Relaxed structures from a DFT study of these cases:
- Ag in place of one Ir atom in the top plane of the Ir(111) surface
- Ag in place of one Ir atom 2.2 Å below the Ir(111) surface
- Ag in place of one Ir atom 4.4 Å below the Ir(111) surface

They can include metastable forms, forms that only their symmetry keeps from distorting, and reference structures, such as a clean host or a free molecule. Many lattices were held, and may come from another functional. Learned potentials proposed many of the starting structures, and made any amorphous part.

A slab (54 Ir atoms), relaxed in rev-vdW-DF2 with the first 18 atoms held:
54
Lattice="8.1915 0 0 -4.0958 7.0941 0 0 0 24.6" pbc="T T F"
Ir 1.365 0.788 5.5
Ir 4.096 0.788 5.5
Ir 6.826 0.788 5.5
Ir 0 3.153 5.5
Ir 2.731 3.153 5.5
Ir 5.461 3.153 5.5
Ir -1.365 5.518 5.5
Ir 1.365 5.518 5.5
Ir 4.096 5.518 5.5
Ir 0 0 7.73
Ir 2.731 0 7.73
Ir 5.461 0 7.73
Ir -1.365 2.365 7.73
Ir 1.365 2.365 7.73
Ir 4.096 2.365 7.73
Ir -2.73 4.729 7.73
Ir 0 4.729 7.73
Ir 2.73 4.729 7.73
Ir 0 1.576 9.939
Ir 2.73 1.576 9.939
Ir 5.461 1.576 9.939
Ir -1.366 3.941 9.939
Ir 1.365 3.941 9.939
Ir 4.096 3.941 9.939
Ir -2.731 6.306 9.939
Ir 0 6.306 9.939
Ir 2.73 6.306 9.939
Ir 1.364 0.789 12.171
Ir 4.095 0.789 12.171
Ir 6.826 0.789 12.171
Ir -0.001 3.153 12.171
Ir 2.73 3.153 12.171
Ir 5.46 3.153 12.171
Ir -1.366 5.518 12.171
Ir 1.365 5.518 12.171
Ir 4.095 5.518 12.171
Ir 2.729 0 14.388
Ir 5.459 0 14.387
Ir 8.19 0 14.388
Ir 1.364 2.365 14.387
Ir 4.094 2.365 14.388
Ir 6.825 2.365 14.387
Ir -0.002 4.73 14.388
Ir 2.729 4.73 14.388
Ir 5.459 4.73 14.387
Ir -0.002 1.577 16.568
Ir 2.728 1.577 16.569
Ir 5.459 1.577 16.568
Ir -1.368 3.941 16.569
Ir 1.363 3.941 16.568
Ir 4.094 3.942 16.569
Ir -2.733 6.306 16.569
Ir -0.002 6.307 16.568
Ir 2.728 6.306 16.569

A slab (1 Ag and 53 Ir atoms), relaxed in rev-vdW-DF2 with the first 18 atoms held:
54
Lattice="8.1915 0 0 -4.0958 7.0941 0 0 0 24.6" pbc="T T F"
Ir 1.365 0.788 5.5
Ir 4.096 0.788 5.5
Ir 6.826 0.788 5.5
Ir 0 3.153 5.5
Ir 2.731 3.153 5.5
Ir 5.461 3.153 5.5
Ir -1.365 5.518 5.5
Ir 1.365 5.518 5.5
Ir 4.096 5.518 5.5
Ir 0 0 7.73
Ir 2.731 0 7.73
Ir 5.461 0 7.73
Ir -1.365 2.365 7.73
Ir 1.365 2.365 7.73
Ir 4.096 2.365 7.73
Ir -2.73 4.729 7.73
Ir 0 4.729 7.73
Ir 2.73 4.729 7.73
Ir 0.001 1.575 9.934
Ir 2.731 1.576 9.94
Ir 5.459 1.575 9.934
Ir 1.367 3.941 9.934
Ir 4.093 3.94 9.934
Ir -2.731 6.308 9.934
Ir 0.001 6.308 9.934
Ir 2.73 6.305 9.939
Ir -1.365 3.941 9.968
Ir 1.361 0.786 12.171
Ir 4.099 0.785 12.171
Ir 6.826 0.791 12.166
Ir 0.007 3.149 12.173
Ir 5.454 3.148 12.173
Ir 2.73 3.157 12.171
Ir -1.366 5.525 12.173
Ir 1.362 5.516 12.166
Ir 4.098 5.516 12.166
Ir 0.01 0.005 14.39
Ir 2.73 0.023 14.396
Ir 5.45 0.005 14.391
Ir -1.366 2.375 14.368
Ir 1.385 2.352 14.396
Ir 4.075 2.352 14.397
Ir -2.721 4.723 14.368
Ir -0.01 4.723 14.368
Ir 2.73 4.716 14.39
Ir -0.05 1.57 16.558
Ir 5.51 1.57 16.558
Ir -1.366 3.94 16.56
Ir 1.345 3.986 16.558
Ir 4.115 3.986 16.558
Ir -2.761 6.265 16.558
Ir 0.029 6.265 16.558
Ir 2.73 6.305 16.584
Ag 2.73 1.575 17.002

A slab (1 Ag and 53 Ir atoms), relaxed in rev-vdW-DF2 with the first 18 atoms held:
54
Lattice="8.1915 0 0 -4.0958 7.0941 0 0 0 24.6" pbc="T T F"
Ir 1.365 0.788 5.5
Ir 4.096 0.788 5.5
Ir 6.826 0.788 5.5
Ir 0 3.153 5.5
Ir 2.731 3.153 5.5
Ir 5.461 3.153 5.5
Ir -1.365 5.518 5.5
Ir 1.365 5.518 5.5
Ir 4.096 5.518 5.5
Ir 0 0 7.73
Ir 2.731 0 7.73
Ir 5.461 0 7.73
Ir -1.365 2.365 7.73
Ir 1.365 2.365 7.73
Ir 4.096 2.365 7.73
Ir -2.73 4.729 7.73
Ir 0 4.729 7.73
Ir 2.73 4.729 7.73
Ir -0.006 1.573 9.934
Ir 2.736 1.573 9.934
Ir 5.461 1.581 9.941
Ir -1.363 3.94 9.938
Ir 1.365 3.948 9.933
Ir 4.093 3.94 9.938
Ir -2.731 6.309 9.938
Ir -0.004 6.303 9.941
Ir 2.735 6.303 9.941
Ir 4.071 0.802 12.144
Ir 6.85 0.802 12.144
Ir 1.365 5.489 12.144
Ir 1.365 0.784 12.174
Ir 5.461 3.141 12.177
Ir -0.004 3.155 12.174
Ir 2.734 3.155 12.174
Ir -1.355 5.523 12.177
Ir 4.085 5.523 12.177
Ag 5.461 0 14.383
Ir -1.352 2.392 14.4
Ir 1.365 2.365 14.389
Ir 4.082 2.392 14.4
Ir -2.731 4.729 14.406
Ir -0.017 4.704 14.4
Ir 2.747 4.704 14.4
Ir -4.066 7.092 14.4
Ir -1.396 7.092 14.4
Ir 2.775 1.55 16.574
Ir -0.046 1.55 16.574
Ir 5.46 1.64 16.61
Ir -1.322 3.916 16.591
Ir 4.051 3.916 16.592
Ir 1.365 3.994 16.574
Ir -0.054 6.275 16.61
Ir 2.785 6.275 16.61
Ir -2.731 6.356 16.591

A slab (1 Ag and 53 Ir atoms), relaxed in rev-vdW-DF2 with the first 18 atoms held:
54
Lattice="8.1915 0 0 -4.0958 7.0941 0 0 0 24.6" pbc="T T F"
Ir 1.365 0.788 5.5
Ir 4.096 0.788 5.5
Ir 6.826 0.788 5.5
Ir 0 3.153 5.5
Ir 2.731 3.153 5.5
Ir 5.461 3.153 5.5
Ir -1.365 5.518 5.5
Ir 1.365 5.518 5.5
Ir 4.096 5.518 5.5
Ir 0 0 7.73
Ir 2.731 0 7.73
Ir 5.461 0 7.73
Ir -1.365 2.365 7.73
Ir 1.365 2.365 7.73
Ir 4.096 2.365 7.73
Ir -2.73 4.729 7.73
Ir 0 4.729 7.73
Ir 2.73 4.729 7.73
Ir 0.001 1.577 9.939
Ir 2.731 1.567 9.945
Ir 5.46 1.577 9.939
Ir -1.365 3.92 9.912
Ir 1.357 3.946 9.945
Ir 4.104 3.946 9.945
Ir -2.749 6.316 9.912
Ir 0.018 6.316 9.912
Ir 2.731 6.304 9.939
Ir 1.348 0.818 12.179
Ir 4.113 0.818 12.178
Ir 6.826 0.788 12.184
Ir 0.018 3.123 12.178
Ir 5.443 3.123 12.178
Ir 2.731 3.153 12.177
Ag -1.365 5.518 12.177
Ir 1.4 5.517 12.178
Ir 4.061 5.517 12.179
Ir -1.366 2.373 14.395
Ir 1.367 2.366 14.402
Ir 4.093 2.366 14.402
Ir 2.73 4.727 14.402
Ir -4.089 7.09 14.395
Ir 1.357 7.09 14.395
Ir 2.73 0.012 14.451
Ir 0.01 4.723 14.451
Ir 5.45 4.724 14.451
Ir -0.005 1.573 16.582
Ir 2.731 1.599 16.599
Ir 5.466 1.574 16.582
Ir -1.365 3.935 16.6
Ir 1.386 3.929 16.599
Ir 4.075 3.929 16.599
Ir -2.736 6.309 16.6
Ir 0.005 6.308 16.6
Ir 2.731 6.311 16.582
